Relaxed point defects in Sc11Ge10 (I4/mmm)

Each is one defect in a periodic cell, named by the atoms that it adds and removes. Nearby atoms may have rearranged, and its site needn't be the most stable one. Unless it was free, the lattice is the bulk crystal's, which may come from another functional.

One Sc vacancy (Ge40Sc43), relaxed in r2SCAN:
83
Lattice="-10.2764 0 0 0 -10.2764 0 0 0 15.3082" pbc="T T T"
Sc -8.478 -8.466 0.02
Sc -1.799 -8.466 0.02
Ge -6.427 -6.424 0.024
Ge -3.85 -6.424 0.024
Ge -6.423 -3.861 0.021
Ge -3.853 -3.861 0.021
Sc -5.138 -8.517 1.571
Sc -8.537 -5.132 1.571
Sc -1.74 -5.132 1.571
Sc -5.138 -1.743 1.57
Ge 0 -10.234 1.786
Sc -5.138 -5.138 2.521
Ge -7.261 -7.249 2.743
Ge -3.015 -7.249 2.743
Ge -7.263 -3.009 2.731
Ge -3.013 -3.009 2.731
Sc -7.688 -10.257 2.912
Sc -2.588 -10.257 2.912
Sc 0 -2.546 2.867
Sc 0 -7.64 3.038
Ge -5.138 -10.273 3.831
Ge 0 -5.063 3.754
Sc -5.138 -7.723 4.77
Sc -7.777 -5.172 4.76
Sc -2.499 -5.172 4.76
Sc -5.138 -2.55 4.756
Ge -8.151 -2.1 4.916
Ge -2.126 -2.1 4.916
Ge -8.196 -8.111 4.982
Ge -2.08 -8.111 4.982
Sc 0 -10.238 5.127
Ge -5.138 -5.135 5.879
Sc -6.884 -10.263 6.086
Sc -3.392 -10.263 6.086
Sc 0 -3.295 6.083
Ge -9.014 -8.97 7.473
Ge -1.262 -8.97 7.473
Sc -6.994 -6.968 7.648
Sc -3.282 -6.968 7.648
Ge -8.939 -5.204 7.583
Ge -1.338 -5.204 7.583
Sc -7.032 -3.347 7.632
Sc -3.244 -3.347 7.632
Ge -5.138 -1.526 7.646
Ge -5.138 -8.799 7.677
Ge -8.995 -1.257 7.695
Ge -1.282 -1.257 7.695
Sc 0 -7.001 9.129
Sc 0 -3.398 9.209
Sc -6.902 -0.009 9.202
Sc -3.375 -0.009 9.202
Ge -5.138 -5.154 9.401
Sc 0 -0.023 10.165
Ge -8.155 -8.165 10.379
Ge -2.121 -8.165 10.379
Ge -8.151 -2.143 10.38
Ge -2.126 -2.143 10.38
Sc -5.138 -7.745 10.543
Sc -5.138 -2.561 10.537
Sc -7.728 -5.153 10.56
Sc -2.548 -5.153 10.56
Ge 0 -5.157 11.471
Ge -5.138 -0.015 11.477
Sc 0 -7.693 12.395
Sc 0 -2.606 12.402
Sc -7.68 -0.011 12.411
Sc -2.596 -0.011 12.411
Ge -7.273 -7.284 12.56
Ge -3.003 -7.284 12.56
Ge -7.256 -3.028 12.566
Ge -3.021 -3.028 12.566
Sc -5.138 -5.153 12.813
Ge 0 -0.008 13.522
Sc -8.509 -5.15 13.748
Sc -1.768 -5.15 13.748
Sc -5.138 -8.505 13.753
Sc -5.138 -1.776 13.756
Ge -6.613 -10.269 15.304
Ge -3.664 -10.269 15.304
Ge 0 -6.606 15.291
Ge 0 -3.655 15.276
Sc -8.465 -1.804 15.307
Sc -1.811 -1.804 15.307

One Ge vacancy (Ge39Sc44), relaxed in r2SCAN:
83
Lattice="-10.2764 0 0 0 -10.2764 0 0 0 15.3082" pbc="T T T"
Ge -6.599 -10.228 0
Sc -8.529 -8.529 0
Sc -1.79 -8.448 0
Ge -10.228 -6.599 0
Ge -3.91 -6.475 0
Ge -3.965 -3.965 0
Ge -6.475 -3.91 0
Ge -0.004 -3.649 0
Sc -1.872 -1.872 0
Sc -8.448 -1.79 0
Ge -3.649 -0.004 0
Sc -1.784 -5.16 1.535
Sc -5.16 -1.784 1.535
Sc -5.113 -8.541 1.565
Sc -8.541 -5.113 1.565
Ge -0.003 -0.003 1.779
Sc -5.176 -5.176 2.48
Ge -7.234 -7.234 2.615
Ge -3.006 -7.273 2.714
Ge -7.273 -3.006 2.714
Ge -3.035 -3.035 2.722
Sc -0.02 -7.687 2.905
Sc -0.02 -2.593 2.894
Sc -7.687 -0.02 2.905
Sc -2.593 -0.02 2.894
Ge -0.007 -5.139 3.823
Ge -5.139 -0.007 3.823
Sc -2.55 -5.15 4.746
Sc -5.15 -2.55 4.746
Ge -8.12 -8.12 4.845
Sc -5.127 -7.737 4.752
Sc -7.737 -5.127 4.752
Ge -2.115 -8.163 4.925
Ge -8.163 -2.115 4.925
Ge -2.135 -2.135 4.911
Sc -10.272 -10.272 5.142
Ge -5.14 -5.14 5.872
Sc -6.906 -10.258 6.086
Sc -10.258 -6.906 6.086
Sc -0.007 -3.38 6.094
Sc -3.38 -0.007 6.094
Ge -8.99 -8.99 7.654
Ge -1.298 -8.986 7.654
Ge -5.141 -8.804 7.654
Sc -6.929 -6.929 7.654
Sc -3.331 -6.948 7.654
Ge -8.804 -5.141 7.654
Ge -1.473 -5.146 7.654
Sc -6.948 -3.331 7.654
Sc -3.329 -3.329 7.654
Ge -5.146 -1.473 7.654
Ge -8.986 -1.298 7.654
Ge -1.275 -1.275 7.654
Sc -6.906 -10.258 9.222
Sc -10.258 -6.906 9.222
Sc -0.007 -3.38 9.215
Sc -3.38 -0.007 9.215
Ge -5.14 -5.14 9.436
Sc -10.272 -10.272 10.166
Ge -2.115 -8.163 10.383
Ge -8.163 -2.115 10.383
Ge -2.135 -2.135 10.397
Ge -8.12 -8.12 10.463
Sc -5.127 -7.737 10.556
Sc -7.737 -5.127 10.556
Sc -2.55 -5.15 10.562
Sc -5.15 -2.55 10.562
Ge -0.007 -5.139 11.485
Ge -5.139 -0.007 11.485
Sc -0.02 -7.687 12.404
Sc -0.02 -2.593 12.414
Sc -7.687 -0.02 12.404
Sc -2.593 -0.02 12.414
Ge -3.006 -7.273 12.594
Ge -7.273 -3.006 12.594
Ge -3.035 -3.035 12.586
Ge -7.234 -7.234 12.694
Sc -5.176 -5.176 12.828
Ge -0.003 -0.003 13.529
Sc -5.113 -8.541 13.743
Sc -8.541 -5.113 13.743
Sc -1.784 -5.16 13.773
Sc -5.16 -1.784 13.773
